Relaxed structures: amorphous Zn51Ge30W19 oxide

A learned potential made each cell by melting and quenching, and DFT then relaxed it at 0 K.

A cell of the glass, with its volume free (Ge11O62W7Zn19), relaxed in r2SCAN+rVV10:
99
Lattice="10.9123 0 0 0 10.9123 0 0 0 10.9123" pbc="T T T"
O 0.555 8.569 0.14
Zn 3.686 10.561 0.05
Zn 8.409 8.337 0.243
Ge 8.2 0.569 0.334
O 9.677 1.585 0.387
O 3.379 8.625 0.356
Zn 4.945 7.529 0.543
Zn 2.916 2.522 0.619
O 7.901 4.657 0.657
Zn 6.172 3.407 0.777
O 4.398 1.149 1.023
O 10.784 4.319 1.094
Zn 9.466 5.692 1.146
Ge 1.885 8.769 1.278
O 4.217 3.693 1.534
W 10.544 2.665 1.617
O 2.026 10.465 1.583
O 1.303 2.141 1.939
O 7.65 0.31 1.977
O 4.403 6.446 2.086
O 5.929 8.793 2.058
O 8.758 8.9 2.095
O 6.382 2.544 2.502
Ge 4.937 1.543 2.644
Ge 3.896 4.908 2.72
O 9.711 6.669 2.766
O 1.712 7.842 2.764
W 7.319 9.59 2.869
O 9.518 2.712 3.024
Zn 2.045 0.57 3.17
O 5.468 0.017 3.481
O 2.333 4.821 3.538
O 3.515 1.925 3.606
Zn 5.36 7.218 3.563
Zn 0.997 6.304 3.681
O 7.286 7.372 3.764
Zn 7.724 2.723 3.917
O 0.316 0.39 4.128
O 7.834 4.724 4.135
O 5.049 4.945 4.127
W 8.676 6.254 4.195
O 10.492 5.266 4.528
Zn 2.275 8.632 4.519
O 7.557 9.888 4.623
Zn 2.479 3.179 4.703
O 4.382 8.403 4.653
O 2.794 10.467 4.703
Ge 4.51 10.149 4.799
O 8.768 1.434 5.21
O 0.612 2.749 5.185
O 6.386 2.488 5.334
Ge 5.383 3.903 5.541
O 1.065 7.531 5.496
W 10.404 0.862 5.622
Zn 7.1 0.439 5.947
Ge 10.882 4.238 5.882
O 8.856 6.927 5.929
O 3.838 3.212 6.128
O 10.022 10.126 6.3
O 5.219 10.792 6.268
Zn 10.406 8.168 6.415
O 9.303 4.057 6.65
O 5.944 5.042 6.776
Zn 4.263 1.447 6.942
O 1.096 5.067 6.906
Zn 7.195 6.547 7.013
Zn 2.09 6.806 7.037
O 10.882 1.5 7.293
O 3.317 8.262 7.282
O 2.649 0.356 7.44
O 6.343 8.218 7.39
O 7.73 0.431 7.841
O 5.449 2.344 8.246
O 3.227 5.168 8.241
O 1.72 2.902 8.321
O 10.102 8.347 8.338
W 4.793 8.516 8.285
Zn 4.977 4.349 8.38
Ge 9.116 4.256 8.369
Zn 9.367 10.242 8.446
W 1.474 1.027 8.568
O 7.983 5.631 8.665
Ge 6.995 1.734 8.758
O 8.288 2.9 9.003
W 1.65 4.639 8.972
O 1.289 6.608 9.084
O 0.293 10.717 9.089
O 10.613 4.468 9.207
O 4.76 10.021 9.264
O 4.727 7.169 9.402
Ge 10.894 7.606 9.717
O 2.426 1.176 10.122
O 5.755 4.561 10.117
Ge 7.149 5.618 10.295
O 8.533 10.071 10.306
O 6.862 1.467 10.536
O 2.151 4.153 10.589
O 9.535 6.86 10.554
O 6.837 7.224 10.895

A cell of the glass, with its volume free (Ge11O62W7Zn19), relaxed in r2SCAN+rVV10:
99
Lattice="10.836 0 0 0 10.836 0 0 0 10.836" pbc="T T T"
Zn 2.785 5.25 0.001
Zn 8.778 9.195 0
O 5.182 10.69 0.242
O 8.716 2.599 0.367
Zn 2.085 0.355 0.486
Zn 3.191 8.32 0.54
O 10.636 9.284 0.468
O 3.255 1.878 0.681
Ge 10.638 5.378 0.693
O 1.28 4.516 0.813
O 5.074 8.091 1.022
Ge 5.715 6.473 1.216
O 7.557 9.063 1.528
O 4.251 5.435 1.594
O 10.176 6.877 1.649
W 5.928 10.003 1.644
Ge 0.341 8.366 1.817
Zn 8.146 1.752 1.992
O 9.647 4.578 2.071
O 2.01 7.871 2.08
O 1.511 10.56 2.286
O 6.691 0.618 2.379
O 9.467 0.311 2.619
Zn 8.563 6.161 2.66
O 6.688 6.474 2.689
O 0.535 2.373 2.82
Ge 0.273 0.661 3.102
O 4.819 9.582 3.051
Zn 8.522 9.634 3.284
Ge 10.162 3.513 3.365
Ge 4.028 5.152 3.368
O 10.401 8.714 3.449
Zn 3.089 10.41 3.46
O 3.565 1.414 3.566
O 8.588 2.793 3.572
O 2.274 5.209 3.643
Zn 5.782 7.851 3.918
O 4.887 3.785 3.956
Zn 2.475 7.517 4.034
O 4.294 6.733 4.144
O 9.013 6.451 4.537
O 7.259 8.874 4.534
O 0.647 0.357 4.806
O 10.729 4.267 4.846
Ge 10.303 7.59 4.881
O 2.695 9.249 4.918
W 4.199 2.211 5.011
O 5.919 1.623 5.059
Zn 7.754 2.051 5.112
O 0.992 6.81 5.14
Ge 1.56 4.749 5.227
O 2.676 3.298 5.376
O 9.049 0.769 5.799
O 9.577 8.755 6.013
O 7.719 3.74 6.123
Zn 8.28 5.535 6.105
O 3.675 0.746 6.173
Ge 7.778 8.627 6.226
W 10.709 0.745 6.489
Ge 2.865 9.877 6.54
O 0.322 2.406 6.652
O 4.87 3.349 6.813
O 7.317 7.059 6.861
O 1.659 4.957 7.015
O 7.105 9.905 7.162
O 4.408 9.435 7.345
O 1.366 10.586 7.268
Zn 5.377 0.332 7.413
Ge 6.547 3.359 7.387
O 4.358 6.241 7.384
Zn 0.032 4.101 7.647
Zn 3.463 4.427 7.555
O 9.755 5.74 7.577
O 2.372 8.293 7.592
O 6.837 1.683 7.85
Zn 8.017 0.195 8.293
O 10.011 0.534 8.286
W 4.002 7.665 8.358
O 10.563 8.35 8.424
O 6.922 4.566 8.581
Zn 6.774 6.557 8.848
O 4.312 1.253 8.887
O 10.027 3.037 8.973
Zn 1.222 9.336 8.979
W 9.904 6.826 9.052
O 5.595 8.101 9.05
O 3.593 3.948 9.531
O 8.374 7.654 9.634
O 3.285 6.91 9.901
W 9.751 1.617 10.016
O 0.539 6.558 10.11
O 8.468 0.19 10.191
W 4.351 2.396 10.218
O 9.314 5.264 10.324
O 2.527 9.706 10.256
Zn 7.564 4.12 10.423
O 6.55 5.79 10.747
O 0.407 1.263 10.835
O 5.975 2.812 10.808

A cell of the glass, with its volume free (Ge11O62W7Zn19), relaxed in r2SCAN+rVV10:
99
Lattice="10.7329 0 0 0 10.7329 0 0 0 10.7329" pbc="T T T"
O 10.123 3.418 0.003
O 1.219 0.744 0.103
W 2.906 6.451 0.127
O 8.678 8.901 0.062
Ge 0.872 2.51 0.418
O 4.996 2.677 0.438
O 4.247 5.207 0.35
O 6.048 9.752 0.412
Zn 4.14 9.437 0.464
O 2.348 3.413 0.694
O 7.861 0.787 1.1
Ge 8.91 4.095 1.123
O 1.446 6.306 1.109
O 3.676 7.731 1.281
W 7.63 9.752 1.251
O 8.496 5.753 1.419
Zn 6.675 2.366 1.582
O 0.672 9.008 1.641
W 3.87 3.614 1.848
Zn 1.458 0.197 2.012
O 0.352 1.872 2.077
O 3.387 10.451 2.109
O 6.81 8.43 2.378
O 8.404 3.015 2.49
O 5.61 3.904 2.533
O 10.409 4.351 2.655
O 9.088 9.622 2.69
O 3.524 2.139 2.792
O 3.133 4.93 2.816
Zn 1.204 5.7 2.938
O 5.989 0.893 3.246
Zn 3.477 7.851 3.237
W 10.657 8.851 3.333
Ge 10.11 2.671 3.373
Zn 9.057 5.515 3.545
O 10.009 7.18 3.471
W 4.274 0.38 3.623
Ge 6.653 7.65 3.91
O 1.679 7.754 3.852
O 0.98 10.337 3.886
Zn 5.737 5.058 4.052
O 5.015 6.993 4.072
O 7.413 6.116 4.239
O 9.317 1.343 4.308
O 4.438 9.453 4.341
Zn 7.485 1.383 4.514
O 0.804 2.502 4.617
O 1.055 5.274 4.812
O 3.648 1.151 5.085
O 9.092 4.017 5.127
O 7.093 8.855 5.121
Zn 0.131 0.583 5.327
O 10.038 9.148 5.327
Zn 1.497 6.94 5.625
Ge 1.313 3.802 5.667
O 5.11 4.366 5.689
O 6.367 1.638 6.025
Zn 4.515 8.352 6.076
Zn 4.515 2.566 6.208
Ge 8.521 8.965 6.161
O 3.273 6.721 6.428
O 2.791 3.725 6.576
W 9.055 4.046 6.927
Ge 4.427 5.471 6.882
O 8.316 10.529 6.936
O 5.63 6.906 7.04
O 2.999 9.468 6.951
O 0.682 0.768 7.138
O 0.219 3.98 7.057
O 7.445 4.987 7.075
Ge 6.783 0.555 7.348
O 5.537 9.983 7.319
O 0.649 7.086 7.376
O 8.421 7.724 7.406
O 8.604 2.485 7.572
Ge 7.17 6.569 7.814
O 3.988 1.612 7.884
Ge 3.942 10.574 7.899
Zn 1.953 8.316 8.056
O 4.503 4.607 8.444
O 9.45 5.212 8.444
Zn 2.632 3.699 8.557
Ge 0.259 6.018 8.73
W 0.545 0.687 8.914
O 6.639 1.21 8.959
O 0.861 9.606 9.114
O 1.253 2.447 9.191
O 9.594 0.805 9.369
O 1.784 5.339 9.378
O 6.92 6.355 9.529
O 3.023 7.649 9.531
Zn 8.217 2.147 9.621
O 3.772 10.513 9.657
Zn 4.844 1.482 9.763
Zn 5.885 4.636 9.988
O 10.345 7.028 10
Zn 8.501 6.808 10.56
Zn 10.73 8.761 10.629
O 7.508 3.588 10.71
